Relaxed structures from a DFT study of CHCHCHCCCHO adsorbed on Ru(10-11)

They can include metastable forms and reference structures, such as a clean host or a free molecule. Learned potentials proposed many of the starting structures, and made any amorphous part.

A slab (C6H4ORu56), relaxed in rev-vdW-DF2 with the first 28 atoms held:
67
Lattice="9.7555 0 0 -4.8777 9.4871 0 0 0 22.5" pbc="T T F"
Ru 3.493 0 6
Ru 8.371 1.355 6
Ru 3.493 2.711 6
Ru -1.385 4.066 6
Ru 3.493 5.421 6
Ru -1.385 6.777 6
Ru 3.493 8.132 6
Ru 0.866 0 6.343
Ru 5.743 1.355 6.343
Ru 0.866 2.711 6.343
Ru 5.744 4.066 6.343
Ru 0.866 5.421 6.343
Ru 5.744 6.777 6.343
Ru 0.866 8.132 6.343
Ru 7.241 0 8.058
Ru 2.363 1.355 8.058
Ru 7.241 2.711 8.058
Ru 2.363 4.066 8.058
Ru -2.515 5.421 8.058
Ru 2.363 6.777 8.058
Ru -2.515 8.132 8.058
Ru 4.614 0 8.401
Ru -0.264 1.355 8.401
Ru 4.614 2.711 8.401
Ru -0.264 4.066 8.401
Ru 4.614 5.421 8.401
Ru -0.264 6.777 8.401
Ru 4.614 8.132 8.401
Ru 1.235 0.005 10.146
Ru 6.112 1.365 10.12
Ru 6.087 4.072 10.149
Ru 1.227 5.425 10.126
Ru 1.207 2.712 10.159
Ru 6.11 6.778 10.158
Ru 1.236 8.139 10.173
Ru 8.366 0.003 10.502
Ru 3.487 1.37 10.458
Ru 8.356 2.716 10.497
Ru 3.468 4.066 10.484
Ru -1.397 5.425 10.484
Ru 3.483 6.8 10.491
Ru -1.394 8.134 10.469
Ru 4.989 2.707 12.138
Ru 0.112 4.084 12.143
Ru 4.981 5.397 12.14
Ru 0.11 1.393 12.197
Ru 0.131 6.806 12.16
Ru 5.007 8.108 12.21
Ru 0.133 9.472 12.164
Ru 7.191 1.376 12.407
Ru 2.361 2.769 12.416
Ru 7.2 4.052 12.421
Ru 2.337 5.413 12.405
Ru 2.395 0.093 12.513
Ru -2.506 6.702 12.49
Ru 2.38 8.134 12.529
C -0.35 8.12 13.787
C -4.115 9.441 13.768
C -1.783 8.16 13.86
H 0.095 0.771 14.199
C -4.14 8.169 14.438
O 1.898 8.131 14.538
C -2.845 7.502 14.56
C 0.637 8.127 14.801
H 4.785 7.873 15.088
H -2.69 6.733 15.324
H 0.368 8.139 15.872

A slab (C6H4ORu56), relaxed in rev-vdW-DF2 with the first 28 atoms held:
67
Lattice="9.7555 0 0 -4.8777 9.4871 0 0 0 22.5" pbc="T T F"
Ru 3.493 0 6
Ru 8.371 1.355 6
Ru 3.493 2.711 6
Ru -1.385 4.066 6
Ru 3.493 5.421 6
Ru -1.385 6.777 6
Ru 3.493 8.132 6
Ru 0.866 0 6.343
Ru 5.743 1.355 6.343
Ru 0.866 2.711 6.343
Ru 5.744 4.066 6.343
Ru 0.866 5.421 6.343
Ru 5.744 6.777 6.343
Ru 0.866 8.132 6.343
Ru 7.241 0 8.058
Ru 2.363 1.355 8.058
Ru 7.241 2.711 8.058
Ru 2.363 4.066 8.058
Ru -2.515 5.421 8.058
Ru 2.363 6.777 8.058
Ru -2.515 8.132 8.058
Ru 4.614 0 8.401
Ru -0.264 1.355 8.401
Ru 4.614 2.711 8.401
Ru -0.264 4.066 8.401
Ru 4.614 5.421 8.401
Ru -0.264 6.777 8.401
Ru 4.614 8.132 8.401
Ru 1.216 0.007 10.091
Ru 6.122 1.393 10.139
Ru 1.23 2.716 10.133
Ru 6.111 4.071 10.147
Ru 6.09 6.786 10.129
Ru 1.212 8.114 10.147
Ru 1.219 5.419 10.158
Ru 8.34 -0.001 10.463
Ru 3.482 1.372 10.482
Ru -1.393 2.723 10.464
Ru 3.478 4.054 10.503
Ru -1.404 5.448 10.501
Ru 3.456 6.761 10.485
Ru -1.419 8.133 10.482
Ru 5.075 0.016 12.104
Ru 0.166 1.364 12.121
Ru 0.14 4.033 12.123
Ru 4.994 8.13 12.123
Ru 5.051 5.449 12.162
Ru 0.114 6.807 12.212
Ru 5.034 2.716 12.273
Ru 7.314 1.365 12.428
Ru 7.286 4.057 12.418
Ru 2.386 8.136 12.421
Ru 2.365 5.517 12.498
Ru -2.559 6.759 12.522
Ru -2.609 9.469 12.487
Ru 2.386 2.657 12.616
C 3.98 0.184 13.777
C 3.867 1.619 13.809
C 3.025 4.184 13.871
O -1.166 7.271 13.986
C 4.437 3.924 14.208
C -1.57 8.547 14.305
C 4.77 2.547 14.433
H 2.36 4.387 14.742
H 5.041 4.69 14.717
H 5.615 2.236 15.057
H -2.21 8.59 15.195

A slab (C6H4ORu56), relaxed in rev-vdW-DF2 with the first 28 atoms held:
67
Lattice="9.7555 0 0 -4.8777 9.4871 0 0 0 22.5" pbc="T T F"
Ru 3.493 0 6
Ru 8.371 1.355 6
Ru 3.493 2.711 6
Ru -1.385 4.066 6
Ru 3.493 5.421 6
Ru -1.385 6.777 6
Ru 3.493 8.132 6
Ru 0.866 0 6.343
Ru 5.743 1.355 6.343
Ru 0.866 2.711 6.343
Ru 5.744 4.066 6.343
Ru 0.866 5.421 6.343
Ru 5.744 6.777 6.343
Ru 0.866 8.132 6.343
Ru 7.241 0 8.058
Ru 2.363 1.355 8.058
Ru 7.241 2.711 8.058
Ru 2.363 4.066 8.058
Ru -2.515 5.421 8.058
Ru 2.363 6.777 8.058
Ru -2.515 8.132 8.058
Ru 4.614 0 8.401
Ru -0.264 1.355 8.401
Ru 4.614 2.711 8.401
Ru -0.264 4.066 8.401
Ru 4.614 5.421 8.401
Ru -0.264 6.777 8.401
Ru 4.614 8.132 8.401
Ru 1.209 0.006 10.149
Ru 6.105 1.359 10.126
Ru 1.235 5.426 10.146
Ru 6.111 6.786 10.12
Ru 1.232 2.712 10.158
Ru 6.113 4.073 10.173
Ru 1.207 8.133 10.159
Ru 8.346 0 10.484
Ru 3.481 1.359 10.484
Ru -1.395 2.734 10.491
Ru 3.484 4.068 10.469
Ru -1.39 5.424 10.502
Ru 3.487 6.791 10.458
Ru -1.399 8.138 10.497
Ru 4.989 0.018 12.143
Ru 0.104 1.331 12.14
Ru 4.989 8.128 12.138
Ru 5.008 2.74 12.16
Ru 0.129 4.042 12.21
Ru 5.01 5.406 12.164
Ru 0.11 6.814 12.197
Ru 7.215 1.347 12.405
Ru -2.565 6.798 12.407
Ru 2.361 8.19 12.416
Ru -2.556 9.473 12.421
Ru 2.371 2.636 12.49
Ru 7.258 4.068 12.529
Ru 2.395 5.514 12.513
C 4.528 4.054 13.787
C 0.764 5.375 13.769
C 3.095 4.094 13.86
H 0.095 6.192 14.2
C 0.739 4.102 14.438
O 6.776 4.065 14.538
C 2.033 3.436 14.56
C 5.515 4.062 14.801
H -0.092 3.807 15.089
H 2.189 2.666 15.324
H 5.245 4.077 15.871

A slab (C6H4ORu56), relaxed in rev-vdW-DF2 with the first 28 atoms held:
67
Lattice="9.7555 0 0 -4.8777 9.4871 0 0 0 22.5" pbc="T T F"
Ru 3.493 0 6
Ru 8.371 1.355 6
Ru 3.493 2.711 6
Ru -1.385 4.066 6
Ru 3.493 5.421 6
Ru -1.385 6.777 6
Ru 3.493 8.132 6
Ru 0.866 0 6.343
Ru 5.743 1.355 6.343
Ru 0.866 2.711 6.343
Ru 5.744 4.066 6.343
Ru 0.866 5.421 6.343
Ru 5.744 6.777 6.343
Ru 0.866 8.132 6.343
Ru 7.241 0 8.058
Ru 2.363 1.355 8.058
Ru 7.241 2.711 8.058
Ru 2.363 4.066 8.058
Ru -2.515 5.421 8.058
Ru 2.363 6.777 8.058
Ru -2.515 8.132 8.058
Ru 4.614 0 8.401
Ru -0.264 1.355 8.401
Ru 4.614 2.711 8.401
Ru -0.264 4.066 8.401
Ru 4.614 5.421 8.401
Ru -0.264 6.777 8.401
Ru 4.614 8.132 8.401
Ru 1.214 0.004 10.148
Ru 6.095 1.358 10.146
Ru 1.231 2.716 10.142
Ru 6.11 6.771 10.141
Ru 1.23 8.146 10.136
Ru 6.105 4.077 10.152
Ru 1.215 5.428 10.173
Ru 8.349 0.016 10.483
Ru 3.47 1.36 10.48
Ru -1.379 2.714 10.479
Ru 3.495 4.081 10.476
Ru -1.396 5.425 10.472
Ru 3.495 6.763 10.491
Ru -1.373 8.12 10.477
Ru 4.979 0.036 12.142
Ru 0.136 1.351 12.141
Ru 4.999 2.683 12.13
Ru 5 8.157 12.134
Ru 0.14 4.043 12.219
Ru 4.984 5.412 12.238
Ru 0.127 6.782 12.309
Ru 2.344 0.007 12.419
Ru 7.216 1.338 12.41
Ru 2.373 2.674 12.419
Ru 7.22 3.99 12.444
Ru -2.56 6.909 12.435
Ru 2.366 8.184 12.445
Ru 2.396 5.386 12.485
C -0.718 5.365 13.706
C -2.126 5.504 13.828
C 1.52 6.762 13.858
O 5.284 5.168 14.249
C 0.338 4.692 14.409
C 6.55 4.785 14.448
H 2.032 7.632 14.395
C 1.562 5.477 14.515
H 0.148 3.873 15.109
H 6.712 4.107 15.301
H 2.299 5.248 15.294

A slab (C6H4ORu56), relaxed in rev-vdW-DF2 with the first 28 atoms held:
67
Lattice="9.7555 0 0 -4.8777 9.4871 0 0 0 22.5" pbc="T T F"
Ru 3.493 0 6
Ru 8.371 1.355 6
Ru 3.493 2.711 6
Ru -1.385 4.066 6
Ru 3.493 5.421 6
Ru -1.385 6.777 6
Ru 3.493 8.132 6
Ru 0.866 0 6.343
Ru 5.743 1.355 6.343
Ru 0.866 2.711 6.343
Ru 5.744 4.066 6.343
Ru 0.866 5.421 6.343
Ru 5.744 6.777 6.343
Ru 0.866 8.132 6.343
Ru 7.241 0 8.058
Ru 2.363 1.355 8.058
Ru 7.241 2.711 8.058
Ru 2.363 4.066 8.058
Ru -2.515 5.421 8.058
Ru 2.363 6.777 8.058
Ru -2.515 8.132 8.058
Ru 4.614 0 8.401
Ru -0.264 1.355 8.401
Ru 4.614 2.711 8.401
Ru -0.264 4.066 8.401
Ru 4.614 5.421 8.401
Ru -0.264 6.777 8.401
Ru 4.614 8.132 8.401
Ru 1.245 2.724 10.137
Ru 6.114 4.084 10.114
Ru 6.098 6.776 10.128
Ru 1.23 8.136 10.127
Ru 1.224 0.004 10.164
Ru 6.111 1.367 10.166
Ru 1.216 5.427 10.152
Ru 8.357 0.004 10.49
Ru 3.473 1.357 10.485
Ru 8.363 2.705 10.484
Ru 3.483 4.066 10.486
Ru -1.392 5.43 10.492
Ru 3.49 6.79 10.5
Ru -1.404 8.141 10.478
Ru 4.989 5.414 12.141
Ru 0.119 6.778 12.142
Ru 5.025 0.037 12.171
Ru 0.123 1.326 12.174
Ru 5.012 2.719 12.156
Ru 0.149 4.066 12.15
Ru 4.967 8.166 12.219
Ru 7.223 4.088 12.401
Ru 2.343 5.428 12.431
Ru -2.539 6.727 12.397
Ru 2.314 8.12 12.412
Ru 7.257 1.386 12.509
Ru 2.357 2.761 12.52
Ru -2.455 9.375 12.517
C 4.556 1.47 13.773
C 0.027 0.192 13.856
C 3.109 1.374 13.876
H 8.849 0.097 14.434
O 6.798 1.383 14.525
C -3.659 9.26 14.559
C 2.509 0.356 14.691
C 5.537 1.384 14.785
H -3.786 8.369 15.192
H -1.687 9.282 15.343
H 5.267 1.337 15.856
